Relaxed structures: Fm-3m BaF2(111) on Fm-3m SrCl2(111)

4 cells of BaF2(111) on 3 of SrCl2(111), with [1-10] along [1-21]; the film is strained by −2.0% and −2.0% in the plane and +1.9% along its normal. The learned potential PET-MAD placed the film on the substrate, for up to three pairs of terminations. DFT then relaxed up to 6 Å on each side of the interface, with the rest of the substrate held and the rest of the film rigid, and the same atoms of each slab alone.

The interface (24 Ba, 30 Cl, 48 F and 15 Sr atoms), relaxed in r2SCAN+rVV10:
117
Lattice="0 8.5269 0 -7.3845 -4.2634 0 0 0 53.76" pbc="T T F"
Cl -4.921 -2.839 6.923
Cl -7.383 1.424 6.923
Cl -2.46 1.424 6.923
Sr -4.925 2.84 8.025
Sr -0.002 2.84 8.025
Sr -2.464 7.103 8.025
Cl -4.922 0.001 9.025
Cl 0.001 0.001 9.025
Cl -2.461 4.264 9.025
Cl -2.463 -1.422 11.022
Cl -4.925 2.842 11.022
Cl -0.002 2.842 11.022
Sr -4.923 0 12.022
Sr 0 0 12.022
Sr -2.462 4.263 12.022
Cl -4.923 -2.842 13.027
Cl -2.462 1.421 13.027
Cl 0 5.685 13.027
Cl -4.923 0 15.037
Cl 0 0 15.037
Cl -2.462 4.263 15.037
Sr -4.923 -2.842 16.041
Sr -2.462 1.421 16.041
Sr 0 5.685 16.041
Cl -2.462 -1.421 17.046
Cl -4.923 2.842 17.046
Cl 0 2.842 17.046
Cl -4.923 -2.842 19.056
Cl -2.462 1.421 19.056
Cl 0 5.685 19.056
Sr -2.462 -1.421 20.061
Sr -4.923 2.842 20.061
Sr 0 2.842 20.061
Cl -2.47 4.231 21.008
Cl -4.871 -0.05 21.091
Cl -0.061 0.08 21.09
Cl -5.097 2.818 22.976
Cl -7.365 -1.269 23.16
Cl -2.348 6.932 23.155
Sr -2.592 4.141 23.979
Sr -4.872 -0.107 24.108
Sr -0.04 0.117 24.093
Cl -2.577 1.374 24.662
Cl -4.966 5.549 25.129
Cl -7.005 1.744 25.543
F -1.784 4.062 26.189
F -4.439 -0.439 26.57
F -0.424 1.066 26.671
F -4.291 3.439 27.401
Ba -6.867 -0.823 27.621
Ba -2.977 1.382 27.766
Ba -3.121 5.618 27.775
Ba -6.658 3.508 28.023
F -1.811 -0.849 28.728
F -5.547 -2.783 28.754
F -5.618 1.212 28.761
F -1.76 3.535 28.854
F -6.778 -0.816 30.484
F -3.061 1.317 30.462
F -3.094 5.614 30.47
F -6.761 3.475 30.595
Ba -5.533 1.3 31.428
Ba -1.844 3.47 31.446
Ba -5.535 -2.9 31.463
Ba -1.857 -0.803 31.458
F -4.307 -0.799 32.394
F -0.615 1.333 32.394
F -4.307 3.465 32.394
F -0.615 5.596 32.394
F -5.537 -2.929 34.145
F -1.845 -0.798 34.145
F -5.537 1.334 34.145
F -1.845 3.466 34.145
Ba -4.307 -0.798 35.08
Ba -0.614 1.333 35.08
Ba -4.307 3.465 35.08
Ba -0.614 5.597 35.08
F -6.769 -0.799 36.014
F -3.076 1.333 36.014
F -6.769 3.465 36.014
F -3.076 5.596 36.014
F -4.306 -0.798 37.764
F -0.614 1.334 37.764
F -4.306 3.466 37.764
F -0.614 5.597 37.764
Ba -6.768 -0.798 38.699
Ba -3.076 1.333 38.699
Ba -6.768 3.465 38.699
Ba -3.076 5.597 38.699
F -5.538 -2.93 39.633
F -1.845 -0.799 39.633
F -5.538 1.333 39.633
F -1.845 3.465 39.633
F -6.768 -0.798 41.384
F -3.075 1.334 41.384
F -6.768 3.466 41.384
F -3.075 5.597 41.384
Ba -5.54 -2.93 42.33
Ba -1.848 -0.799 42.33
Ba -5.54 1.333 42.33
Ba -1.848 3.465 42.33
F -4.306 -0.797 43.281
F -0.614 1.335 43.281
F -4.306 3.466 43.281
F -0.614 5.598 43.281
F -5.539 -2.931 44.993
F -1.846 -0.8 44.993
F -5.539 1.332 44.993
F -1.846 3.464 44.993
Ba -4.309 -0.801 45.946
Ba -0.616 1.331 45.946
Ba -4.309 3.463 45.946
Ba -0.616 5.595 45.946
F -6.769 -0.798 46.829
F -3.076 1.334 46.829
F -6.769 3.466 46.829
F -3.076 5.598 46.829

The strained slab of Fm-3m BaF2(111) alone (24 Ba and 48 F atoms), relaxed in r2SCAN+rVV10:
72
Lattice="0 8.5269 0 -7.3845 -4.2634 0 0 0 33.6" pbc="T T F"
F -4.317 -0.813 6.861
F -0.625 1.318 6.861
F -4.318 3.45 6.861
F -0.624 5.582 6.863
Ba -6.78 -0.813 7.743
Ba -3.088 1.319 7.742
Ba -6.781 3.45 7.744
Ba -3.089 5.582 7.745
F -5.549 -2.945 8.696
F -1.856 -0.812 8.698
F -5.549 1.318 8.694
F -1.856 3.45 8.697
F -6.778 -0.81 10.407
F -3.087 1.323 10.409
F -6.778 3.453 10.408
F -3.086 5.586 10.409
Ba -5.547 -2.941 11.36
Ba -1.856 -0.81 11.36
Ba -5.549 1.321 11.359
Ba -1.856 3.454 11.359
F -4.316 -0.809 12.305
F -0.624 1.322 12.305
F -4.316 3.454 12.305
F -0.624 5.586 12.305
F -5.546 -2.94 14.056
F -1.854 -0.808 14.056
F -5.546 1.323 14.056
F -1.854 3.455 14.056
Ba -4.316 -0.809 14.99
Ba -0.624 1.323 14.99
Ba -4.316 3.455 14.99
Ba -0.624 5.586 14.99
F -6.778 -0.809 15.925
F -3.086 1.322 15.925
F -6.778 3.454 15.925
F -3.086 5.586 15.925
F -4.316 -0.809 17.675
F -0.623 1.323 17.675
F -4.316 3.455 17.675
F -0.623 5.587 17.675
Ba -6.777 -0.809 18.61
Ba -3.085 1.323 18.61
Ba -6.777 3.455 18.61
Ba -3.085 5.586 18.61
F -5.547 -2.941 19.544
F -1.855 -0.809 19.544
F -5.547 1.322 19.544
F -1.855 3.454 19.544
F -6.777 -0.808 21.295
F -3.085 1.323 21.295
F -6.777 3.455 21.295
F -3.085 5.587 21.295
Ba -5.549 -2.941 22.241
Ba -1.857 -0.809 22.241
Ba -5.549 1.322 22.241
Ba -1.857 3.454 22.241
F -4.316 -0.808 23.191
F -0.623 1.324 23.191
F -4.316 3.456 23.191
F -0.623 5.587 23.191
F -5.548 -2.942 24.904
F -1.855 -0.81 24.904
F -5.548 1.321 24.904
F -1.855 3.453 24.904
Ba -4.318 -0.811 25.857
Ba -0.625 1.321 25.857
Ba -4.318 3.452 25.857
Ba -0.625 5.584 25.857
F -6.778 -0.808 26.739
F -3.086 1.323 26.739
F -6.778 3.455 26.739
F -3.086 5.587 26.739
